Relaxed structures from a DFT study of an As vacancy near the interface of Al2O3 on cation-terminated In0.5Ga0.5As(001)

They can include metastable forms and reference structures, such as a clean host or a free molecule. Learned potentials proposed many of the starting structures, and made any amorphous part.

A periodic cell (Al58As47Ga28H2In28O98, net moment 1 μB), relaxed in HSE06:
261
Lattice="11.849 0 0 0 11.7451 0 0.4268 0.5867 31.418" pbc="T T T"
Ga 9.07 3.182 0.029
In 0.511 0.123 0.108
In 6.514 5.736 0.069
O 7.88 10.623 0.144
Ga 2.673 3.335 0.236
In 11.389 6.661 0.291
In 6.134 0.06 0.484
Ga 2.961 9.174 0.883
Ga 8.942 9.3 0.902
As 4.387 4.781 1.518
As 7.621 1.894 1.598
As 10.237 4.737 1.645
As 1.701 1.694 1.842
As 1.526 7.507 1.843
As 7.475 7.607 1.936
As 10.487 10.829 1.966
As 4.497 10.596 2.077
In 0.059 3.264 3.094
In 5.903 3.286 3.065
Ga 8.952 0.527 3.24
Ga 3.12 6.122 3.186
Ga 8.853 6.074 3.246
In 0.1 9.182 3.336
Ga 3.057 0.358 3.375
In 6.149 9.234 3.687
As 1.754 4.599 4.613
As 4.577 1.717 4.714
As 10.365 1.879 4.715
As 7.54 4.592 4.696
As 10.35 7.541 4.657
As 4.365 7.611 4.73
As 1.754 10.537 4.8
In 6.382 11.638 5.61
In 11.93 0.291 6.103
Ga 3.105 3.139 6.144
In 0.16 6.061 6.122
In 5.959 6.085 6.123
Ga 8.939 3.184 6.205
Ga 3.088 9.055 6.267
Ga 9.196 8.711 6.436
As 7.575 1.533 7.468
As 4.577 10.6 7.487
As 1.698 1.706 7.612
As 4.415 4.617 7.634
As 10.359 4.647 7.619
As 1.681 7.56 7.648
As 10.343 10.522 7.589
As 7.539 7.497 7.701
Ga 3.128 0.222 9.004
In 6.027 3.059 8.988
Ga 8.945 0.223 9.067
In 11.947 3.163 9.092
Ga 3.058 6.089 9.093
Ga 9 6.057 9.125
In 11.929 9.025 9.101
In 5.973 9.101 9.093
As 4.427 1.689 10.537
As 10.353 1.665 10.541
As 7.6 4.57 10.509
As 1.704 10.526 10.496
As 1.67 4.662 10.56
As 4.439 7.543 10.552
As 10.346 7.549 10.578
As 7.621 10.496 10.566
In 6.057 0.268 12.017
Ga 3.05 3.187 11.975
Ga 8.999 3.168 11.996
In 6.061 6.081 12.026
Ga 3.016 9.007 11.951
Ga 8.967 9.006 12.028
In 11.963 11.958 12.032
In 11.954 6.111 12.085
As 4.403 10.477 13.349
As 1.663 1.783 13.464
As 7.632 1.773 13.489
As 4.427 4.623 13.468
As 10.362 4.606 13.526
As 1.674 7.624 13.543
As 10.337 10.459 13.476
As 7.648 7.538 13.55
Ga 3.083 11.991 14.749
Ga 3.068 6.096 14.921
In 5.996 9.104 14.876
Ga 9.004 12.001 14.879
In 5.979 3.172 15
In 11.941 3.193 15.081
Ga 9.026 6.038 15.051
In 11.821 8.981 15.057
As 1.608 10.692 16.217
As 4.508 1.46 16.336
As 7.462 10.735 16.293
As 4.507 7.545 16.373
As 10.373 1.571 16.477
As 7.642 4.531 16.52
As 1.77 4.691 16.475
As 10.395 7.419 16.664
Ga 2.91 9.042 17.413
Ga 8.768 9.092 17.492
Ga 3.078 2.904 17.639
In 6.423 6.435 17.798
In 0.425 0.501 18.009
Ga 8.872 2.803 17.994
O 1.536 7.997 18.159
In 6.096 0.382 18.278
In 0.513 6.184 18.296
O 7.388 8.151 18.387
O 1.623 2.129 18.591
O 7.846 1.488 18.926
O 4.34 3.34 18.951
H 9.649 3.689 19.008
O 2.847 10.009 19.088
O 8.773 10.152 19.106
O 3.379 6.026 19.521
O 4.363 0.707 19.604
Al 1.379 8.982 19.594
Al 7.244 9.295 19.749
O 5.757 10.262 19.663
O 0.733 4.632 19.761
Al 4.585 4.843 19.799
O 6.075 5.836 19.787
O 11.539 9.356 19.848
O 11.66 11.782 19.928
Al 1.174 2.967 20.079
Al 10.211 10.644 20.122
Al 4.066 10.795 20.145
O 11.817 6.972 20.464
Al 4.404 2.255 20.584
Al 8.034 1.488 20.75
O 11.494 2.511 20.835
O 6.302 2.226 20.899
Al 3.119 6.819 21.004
O 2.295 8.33 20.955
O 9.596 0.495 21.107
O 2.623 2.944 21.095
Al 0.479 5.526 21.245
O 7.219 8.214 21.188
Al 11.04 8.351 21.337
O 4.775 4.034 21.384
Al 6.221 6.719 21.355
O 9.617 9.535 21.394
O 8.599 3.106 21.498
Al 11.453 0.845 21.614
O 3.216 10.638 21.795
Al 6.741 3.7 21.911
O 7.375 11.953 21.931
Al 10.324 3.294 21.954
O 2.141 5.67 21.992
O 4.577 6.939 21.983
O 4.338 1.207 22.178
O 10.985 4.923 22.235
O 1.273 0.94 22.389
Al 3.093 4.096 22.443
O 6.959 5.451 22.353
O 9.927 7.401 22.468
Al 8.525 8.56 22.487
O 0.368 9.056 22.528
Al 2.184 9.266 22.469
Al 6.016 1.105 22.624
Al 9.015 11.51 22.802
Al 2.898 12.125 22.822
O 10.899 11.444 22.998
O 11.033 2.349 23.275
O 6.562 2.707 23.357
Al 10.307 6.044 23.494
O 1.633 3.761 23.616
O 2.911 8.117 23.631
O 8.584 9.974 23.649
O 4.18 4.777 23.701
Al 1.055 2.077 23.79
Al 3.831 6.579 23.806
O 7.629 7.705 23.829
Al 11.835 10.237 23.809
O 8.886 1.166 23.961
Al 7.303 6.004 24.04
O 1.819 10.343 24.061
O 8.975 5.198 24.247
O 6.212 0.48 24.39
O 2.823 1.299 24.363
O 11.773 6.376 24.45
Al 7.38 1.788 24.594
Al 1.207 5.125 24.731
O 5.299 6.838 24.737
Al 10.331 1.719 24.932
Al 2.424 8.991 25.092
Al 8.2 8.967 25.086
O 12.111 1.478 25.243
O 6.814 4.814 25.246
O 2.648 5.965 25.249
O 11.052 9.59 25.242
Al 5.053 4.692 25.253
O 6.38 9.576 25.396
O 9.498 7.6 25.552
Al 8.553 4.177 25.729
Al 11.422 7.796 25.708
O 10.261 3.397 25.818
Al 3.721 1.496 25.889
Al 5.418 8.19 25.892
Al 6.118 11.258 25.88
O 7.87 2.547 26.042
O 4.633 3.07 25.977
O 1.266 8.343 26.217
O 3.747 8.779 26.216
O 9.774 0.543 26.312
O 1.054 4.336 26.318
O 4.614 11.851 26.553
O 8.614 9.74 26.677
Al 10.307 10.544 26.699
Al 0.768 1.081 26.844
O 4.533 5.402 26.909
Al 2.631 5.14 27.024
O 2.42 1.516 27.127
Al 11.447 3.699 27.113
O 11.149 6.611 27.068
Al 9.386 6.703 27.062
O 6.574 7.513 27.095
O 12.121 11.211 27.077
O 6.983 12.09 27.233
O 8.709 5.107 27.255
Al 8.478 1.35 27.402
Al 2.623 8.127 27.602
Al 4.855 3.707 27.746
O 11.584 2.097 27.891
O 1.931 6.49 27.987
Al 7.637 8.897 28.022
Al 5.596 6.383 28.142
O 3.107 3.845 28.216
O 10.833 9.502 28.222
O 4.176 7.599 28.425
O 6.057 9.755 28.426
Al 5.439 12.15 28.369
O 4.923 2.134 28.478
O 8.684 2.747 28.533
O 6.237 4.679 28.495
Al 12.121 6.253 28.463
O 8.869 7.525 28.465
Al 0.398 10.428 28.615
Al 7.976 4.306 28.727
O 11.771 4.537 28.7
O 1.99 9.557 28.703
Al 3.098 1.983 28.763
O 9.273 12.147 28.875
O 3.731 11.935 29.154
Al 10.676 1.378 29.27
Al 5.211 8.613 29.427
Al 9.984 8.53 29.465
O 8.446 9.578 29.491
O 11.457 7.25 29.69
O 6.196 7.172 29.768
Al 3.049 10.51 29.785
Al 8.097 11.228 29.802
O 11.817 11.76 29.759
O 1.73 2.149 29.922
O 6.526 12.062 29.856
Al 0.656 3.56 30.025
O 8.319 4.856 30.428
O 10.902 2.704 30.554
O 4.204 9.413 30.596
H 4.144 3.265 30.69
O 1.498 4.66 31.084
O 10.384 8.813 31.211
O 2.194 10.812 31.29

A periodic cell (Al58As47Ga28H2In28O98, charge -1), relaxed in HSE06:
261
Lattice="11.849 0 0 0 11.7451 0 0.4268 0.5867 31.418" pbc="T T T"
Ga 9.063 3.184 0.029
In 6.531 5.748 0.07
In 0.475 0.1 0.169
Ga 2.696 3.325 0.242
O 7.888 10.622 0.156
In 11.377 6.689 0.308
In 6.14 0.054 0.52
Ga 2.982 9.186 0.914
Ga 8.942 9.305 0.938
As 4.38 4.801 1.497
As 7.634 1.913 1.592
As 10.263 4.725 1.633
As 1.739 1.674 1.845
As 1.518 7.527 1.853
As 7.474 7.57 1.921
As 10.422 10.868 2.047
As 4.561 10.533 2.139
In 5.886 3.293 3.043
In 0.102 3.267 3.081
Ga 8.865 6.049 3.228
Ga 3.112 6.12 3.184
In 0.08 9.2 3.349
Ga 3.101 0.325 3.38
Ga 8.847 0.572 3.376
In 6.245 9.143 3.811
As 1.776 4.588 4.615
As 10.349 7.521 4.648
As 4.632 1.682 4.714
As 10.407 1.935 4.703
As 7.546 4.579 4.689
As 4.342 7.59 4.731
As 1.759 10.535 4.804
In 6.815 11.803 5.232
In 11.926 0.306 6.084
Ga 3.133 3.107 6.135
In 0.179 6.067 6.11
In 5.951 6.067 6.109
Ga 8.973 3.204 6.218
Ga 3.131 9.091 6.285
Ga 9.107 8.716 6.36
As 7.59 1.541 7.449
As 4.655 10.69 7.387
As 10.315 10.509 7.537
As 1.711 1.688 7.611
As 4.415 4.604 7.634
As 10.379 4.673 7.628
As 1.695 7.574 7.635
As 7.517 7.486 7.7
Ga 3.156 0.167 8.958
Ga 8.95 0.22 9.036
In 6.03 3.041 8.971
In 5.936 9.141 9.027
In 11.96 3.158 9.074
Ga 3.057 6.093 9.079
Ga 8.994 6.067 9.116
In 11.91 9.027 9.059
As 4.418 1.673 10.519
As 10.357 1.661 10.527
As 7.6 4.563 10.499
As 4.445 7.556 10.528
As 1.692 10.517 10.475
As 7.615 10.489 10.539
As 1.674 4.66 10.553
As 10.343 7.558 10.57
Ga 3.007 9.002 11.926
In 6.058 0.263 11.989
Ga 3.057 3.178 11.956
Ga 9 3.161 11.978
In 6.059 6.085 11.999
Ga 8.959 9.013 12.009
In 11.966 11.954 12.011
In 11.952 6.112 12.064
As 4.399 10.474 13.333
As 1.666 1.778 13.455
As 7.631 1.765 13.477
As 4.428 4.624 13.455
As 10.361 4.606 13.515
As 7.645 7.537 13.54
As 1.672 7.619 13.535
As 10.333 10.461 13.467
Ga 3.084 11.986 14.738
Ga 3.066 6.091 14.909
In 5.989 9.1 14.859
Ga 9 11.998 14.87
In 5.979 3.17 14.98
Ga 9.022 6.036 15.037
In 11.818 8.979 15.04
In 11.942 3.19 15.063
As 1.606 10.688 16.213
As 4.506 1.462 16.329
As 7.457 10.729 16.287
As 4.503 7.543 16.367
As 10.37 1.573 16.471
As 7.638 4.528 16.514
As 1.767 4.686 16.469
As 10.392 7.418 16.655
Ga 2.905 9.038 17.408
Ga 8.763 9.087 17.487
Ga 3.075 2.903 17.635
In 6.418 6.431 17.791
In 0.42 0.502 17.998
Ga 8.869 2.803 17.987
O 1.536 7.99 18.164
In 6.093 0.381 18.265
In 0.504 6.179 18.284
O 7.387 8.144 18.389
O 1.622 2.126 18.594
O 7.844 1.487 18.924
O 4.335 3.337 18.954
H 9.644 3.685 19.009
O 2.846 10.005 19.089
O 8.771 10.146 19.105
O 3.379 6.024 19.525
O 4.364 0.703 19.607
Al 1.38 8.978 19.595
Al 7.242 9.289 19.747
O 5.753 10.254 19.668
O 0.729 4.629 19.761
Al 4.584 4.84 19.8
O 6.073 5.833 19.787
O 11.542 9.355 19.854
O 11.657 11.781 19.922
Al 1.172 2.966 20.079
Al 10.209 10.639 20.12
Al 4.065 10.791 20.145
O 11.812 6.97 20.467
Al 4.403 2.253 20.583
Al 8.033 1.486 20.747
O 11.494 2.508 20.842
O 6.301 2.225 20.899
Al 3.116 6.817 21.007
O 2.292 8.328 20.96
O 9.594 0.491 21.105
O 2.621 2.943 21.098
Al 0.476 5.524 21.244
O 7.218 8.21 21.189
Al 11.039 8.348 21.341
O 4.772 4.031 21.386
Al 6.218 6.716 21.355
O 9.614 9.53 21.393
O 8.6 3.103 21.5
Al 11.455 0.837 21.608
O 3.212 10.638 21.798
Al 6.74 3.697 21.913
O 7.375 11.951 21.929
Al 10.324 3.29 21.961
O 2.137 5.667 21.992
O 4.574 6.938 21.985
O 4.338 1.206 22.18
O 10.982 4.921 22.237
O 1.27 0.939 22.392
Al 3.09 4.095 22.448
O 6.957 5.448 22.354
O 9.925 7.399 22.473
Al 8.523 8.556 22.488
O 0.365 9.052 22.534
Al 2.181 9.266 22.473
Al 6.016 1.102 22.625
Al 9.015 11.507 22.802
Al 2.897 12.127 22.824
O 10.9 11.439 22.992
O 11.031 2.354 23.287
O 6.563 2.702 23.357
Al 10.306 6.042 23.499
O 1.629 3.76 23.62
O 2.907 8.118 23.635
O 8.582 9.971 23.649
O 4.177 4.777 23.704
Al 1.05 2.075 23.796
Al 3.825 6.579 23.812
O 7.627 7.701 23.83
Al 11.831 10.235 23.814
O 8.889 1.16 23.96
Al 7.303 6 24.042
O 1.814 10.341 24.065
O 8.973 5.193 24.248
O 6.215 0.475 24.389
O 2.821 1.301 24.365
O 11.769 6.373 24.458
Al 7.383 1.782 24.592
Al 1.202 5.121 24.739
O 5.291 6.84 24.742
Al 10.327 1.72 24.945
Al 2.418 8.989 25.099
Al 8.195 8.966 25.089
O 12.108 1.468 25.247
O 6.809 4.815 25.248
O 11.047 9.591 25.246
Al 5.047 4.698 25.262
O 2.642 5.966 25.251
O 6.374 9.575 25.394
O 9.494 7.598 25.557
Al 8.55 4.177 25.738
Al 11.416 7.795 25.719
O 10.262 3.4 25.829
Al 3.719 1.497 25.897
Al 5.411 8.192 25.899
Al 6.115 11.258 25.885
O 7.874 2.544 26.034
O 4.629 3.073 25.979
O 1.259 8.344 26.223
O 3.739 8.778 26.221
O 9.768 0.542 26.317
O 1.051 4.332 26.325
O 4.608 11.847 26.546
O 8.607 9.741 26.676
Al 10.302 10.545 26.707
Al 0.766 1.077 26.851
O 4.524 5.406 26.914
Al 2.625 5.14 27.036
O 2.417 1.515 27.131
Al 11.448 3.696 27.128
O 11.144 6.61 27.078
Al 9.38 6.707 27.073
O 6.568 7.515 27.096
O 12.117 11.209 27.089
O 6.98 12.09 27.236
O 8.699 5.114 27.257
Al 8.473 1.352 27.413
Al 2.616 8.13 27.615
Al 4.849 3.704 27.754
O 11.577 2.089 27.893
O 1.921 6.492 27.993
Al 7.627 8.905 28.028
O 3.103 3.843 28.22
Al 5.588 6.389 28.152
O 10.826 9.502 28.223
O 4.167 7.603 28.431
O 6.039 9.761 28.417
Al 5.441 12.138 28.386
O 4.918 2.124 28.472
O 8.647 2.753 28.525
O 6.224 4.685 28.499
Al 12.112 6.253 28.482
O 8.861 7.535 28.471
Al 0.393 10.422 28.628
Al 7.963 4.314 28.733
O 11.775 4.533 28.711
O 1.984 9.556 28.719
Al 3.093 1.974 28.777
O 9.277 12.159 28.886
O 3.728 11.926 29.156
Al 10.698 1.363 29.289
Al 5.203 8.621 29.434
Al 9.974 8.542 29.477
O 8.437 9.592 29.486
O 11.443 7.256 29.7
O 6.196 7.183 29.763
Al 3.039 10.514 29.811
Al 8.103 11.241 29.824
O 11.819 11.742 29.781
O 1.718 2.13 29.919
O 6.525 12.06 29.872
Al 0.662 3.548 30.04
O 8.327 4.871 30.416
O 10.902 2.698 30.551
O 4.2 9.417 30.606
H 4.143 3.243 30.675
O 1.517 4.644 31.086
O 10.391 8.85 31.212
O 2.2 10.821 31.32

A periodic cell (Al58As47Ga28H2In28O98, charge -4, net moment 1 μB), relaxed in HSE06:
261
Lattice="11.849 0 0 0 11.7451 0 0.4268 0.5867 31.418" pbc="T T T"
Ga 9.036 3.216 0.074
In 6.517 5.754 0.101
In 0.437 0.103 0.196
O 7.861 10.641 0.169
Ga 2.676 3.362 0.282
In 11.354 6.696 0.331
In 6.123 0.099 0.534
Ga 2.869 9.208 0.883
Ga 8.921 9.316 0.951
As 4.372 4.794 1.532
As 7.612 1.943 1.624
As 10.218 4.764 1.668
As 1.689 1.716 1.852
As 1.492 7.523 1.869
As 7.442 7.573 1.897
As 4.379 10.653 2.018
As 10.47 10.848 1.999
In 0.068 3.299 3.119
In 5.817 3.252 3.154
Ga 3.085 6.109 3.22
Ga 8.914 0.556 3.3
Ga 8.851 6.123 3.304
In 11.888 9.167 3.405
Ga 3.067 0.429 3.454
In 6.003 9.187 3.54
As 1.717 4.63 4.645
As 10.409 1.911 4.71
As 7.533 4.59 4.702
As 4.33 7.586 4.735
As 4.676 1.601 4.848
As 10.238 7.634 4.758
As 1.738 10.543 4.806
In 7.493 11.006 5.11
Ga 3.145 3.106 6.068
In 0.091 6.12 6.101
In 11.917 0.288 6.153
Ga 8.919 3.134 6.223
In 5.998 6.127 6.155
Ga 3.116 9.096 6.3
Ga 8.884 9.128 6.337
As 7.544 1.387 7.339
As 4.666 10.676 7.376
As 1.743 1.699 7.605
As 4.445 4.584 7.606
As 10.36 4.633 7.602
As 1.7 7.529 7.634
As 7.597 7.524 7.715
As 10.454 10.489 7.706
In 6.087 2.972 8.888
Ga 3.175 11.876 8.943
Ga 8.987 0.247 9.004
In 11.967 3.148 9.049
In 5.94 9.102 9.008
Ga 3.082 6.048 9.06
Ga 8.997 6.048 9.09
In 0.149 8.986 9.134
As 4.456 1.647 10.488
As 10.372 1.673 10.53
As 7.628 4.513 10.462
As 4.443 7.527 10.519
As 1.761 10.486 10.516
As 7.629 10.482 10.508
As 1.693 4.622 10.554
As 10.358 7.516 10.581
Ga 3.083 3.117 11.935
In 6.081 6.041 11.924
In 6.079 0.232 11.977
Ga 9.021 3.155 11.977
Ga 3.045 8.964 11.954
Ga 8.95 8.998 11.977
In 11.976 11.925 11.962
In 11.969 6.075 12.066
As 1.698 1.686 13.437
As 4.486 4.57 13.398
As 4.43 10.44 13.351
As 10.331 10.463 13.422
As 7.652 1.746 13.473
As 10.381 4.578 13.534
As 7.611 7.514 13.495
As 1.687 7.585 13.546
Ga 3.142 6.038 14.84
Ga 3.077 11.89 14.781
In 5.974 9.047 14.889
Ga 9.016 11.976 14.864
In 5.991 3.129 14.979
In 11.974 3.097 15.02
Ga 9.008 6.059 14.98
In 11.795 8.985 14.997
As 4.543 1.391 16.336
As 1.919 4.522 16.335
As 1.63 10.558 16.272
As 7.423 10.746 16.272
As 4.469 7.478 16.384
As 10.413 1.517 16.493
As 7.662 4.512 16.491
As 10.314 7.474 16.573
Ga 8.723 9.112 17.435
Ga 3.131 2.819 17.637
Ga 2.842 8.873 17.579
In 6.433 6.418 17.765
In 0.493 0.421 18.019
Ga 8.904 2.8 17.961
In 0.328 5.822 17.952
O 1.435 7.759 18.207
In 6.123 0.362 18.279
O 7.377 8.144 18.395
O 1.649 2.102 18.623
O 7.869 1.498 18.93
O 4.359 3.324 18.973
H 9.676 3.679 18.992
O 3.157 9.902 19.022
O 8.774 10.136 19.108
O 3.487 6.051 19.54
O 4.385 0.713 19.634
Al 0.942 8.322 19.748
Al 7.276 9.29 19.748
O 5.877 10.342 19.743
O 0.812 4.654 19.824
Al 4.645 4.831 19.795
O 6.152 5.8 19.796
O 11.33 9.252 19.89
O 11.682 11.7 19.946
Al 1.214 2.977 20.092
Al 10.17 10.65 20.118
Al 4.133 10.773 20.125
Al 4.426 2.249 20.59
Al 8.059 1.502 20.74
O 11.88 7.086 20.733
O 11.528 2.498 20.844
O 6.326 2.23 20.914
O 2.283 8.325 20.923
Al 3.191 6.854 20.998
O 9.622 0.527 21.089
O 2.657 2.942 21.124
O 7.233 8.215 21.204
Al 0.545 5.542 21.28
Al 6.251 6.71 21.343
O 4.814 4.044 21.398
O 8.624 3.126 21.498
Al 10.923 8.442 21.5
O 9.53 9.677 21.521
Al 11.481 0.815 21.571
O 3.242 10.654 21.797
Al 10.353 3.302 21.945
Al 6.764 3.711 21.912
O 7.41 11.969 21.938
O 2.218 5.702 22.015
O 4.627 6.983 21.999
O 4.362 1.227 22.205
O 10.986 4.956 22.213
O 1.278 0.948 22.394
Al 3.13 4.108 22.448
O 6.987 5.462 22.37
Al 2.179 9.301 22.412
O 9.839 7.452 22.533
Al 6.044 1.119 22.614
Al 8.43 8.616 22.557
O 0.353 9.136 22.559
Al 9.036 11.485 22.783
Al 2.914 12.141 22.822
O 10.913 11.488 23.013
O 11.047 2.425 23.312
O 6.593 2.721 23.359
Al 10.302 6.053 23.483
O 1.632 3.791 23.607
O 2.892 8.146 23.599
O 4.194 4.801 23.708
O 8.532 10.009 23.728
Al 1.05 2.101 23.786
Al 3.807 6.599 23.791
O 8.915 1.167 23.945
O 7.571 7.73 23.885
Al 11.866 10.316 23.855
Al 7.319 6.013 24.052
O 1.841 10.392 24.068
O 8.981 5.22 24.261
O 6.233 0.489 24.384
O 2.821 1.344 24.358
O 11.757 6.398 24.443
Al 7.413 1.784 24.576
Al 1.195 5.142 24.73
O 5.245 6.852 24.773
Al 10.334 1.743 24.935
Al 2.418 9.012 25.067
Al 8.162 8.989 25.145
O 12.112 1.47 25.238
O 2.63 5.988 25.24
O 11.041 9.629 25.249
Al 5.046 4.76 25.272
O 6.812 4.849 25.265
O 6.347 9.6 25.427
O 9.481 7.636 25.578
Al 8.552 4.193 25.75
Al 11.403 7.827 25.715
O 10.261 3.422 25.831
Al 3.709 1.543 25.893
Al 5.391 8.208 25.919
Al 6.099 11.291 25.884
O 7.877 2.559 26.019
O 4.62 3.12 25.977
O 1.252 8.364 26.185
O 3.723 8.813 26.206
O 9.759 0.563 26.316
O 1.042 4.357 26.315
O 4.595 11.889 26.534
O 8.594 9.77 26.71
Al 10.291 10.571 26.718
Al 0.758 1.102 26.855
O 4.512 5.441 26.924
Al 2.615 5.169 27.031
O 2.407 1.551 27.128
Al 11.442 3.722 27.132
O 11.143 6.64 27.077
Al 9.378 6.734 27.089
O 6.571 7.533 27.098
O 12.109 11.232 27.086
O 6.964 12.118 27.234
O 8.703 5.138 27.263
Al 8.465 1.369 27.411
Al 2.603 8.162 27.592
Al 4.838 3.737 27.751
O 11.556 2.112 27.879
O 1.909 6.525 27.976
Al 7.616 8.926 28.057
O 3.092 3.875 28.21
Al 5.585 6.413 28.162
O 10.821 9.521 28.223
O 4.16 7.634 28.402
O 6.031 9.769 28.436
Al 5.435 12.181 28.395
O 4.904 2.16 28.468
O 8.628 2.776 28.502
O 6.222 4.706 28.486
Al 12.106 6.279 28.489
O 8.853 7.558 28.486
Al 12.23 10.453 28.633
Al 7.959 4.335 28.742
O 11.77 4.558 28.705
O 1.976 9.584 28.671
Al 3.076 2.014 28.784
O 9.263 12.188 28.889
O 3.722 11.955 29.145
Al 10.687 1.395 29.293
Al 5.18 8.632 29.444
Al 9.972 8.565 29.491
O 8.437 9.624 29.494
O 11.438 7.282 29.703
O 6.166 7.191 29.769
Al 3.024 10.536 29.777
Al 8.094 11.271 29.841
O 11.797 11.777 29.76
O 1.688 2.158 29.895
O 6.521 12.095 29.865
Al 0.644 3.576 30.058
O 8.32 4.881 30.411
O 10.881 2.732 30.546
O 4.153 9.427 30.586
H 4.083 3.264 30.674
O 1.509 4.69 31.068
O 10.378 8.868 31.214
O 2.104 10.804 31.234
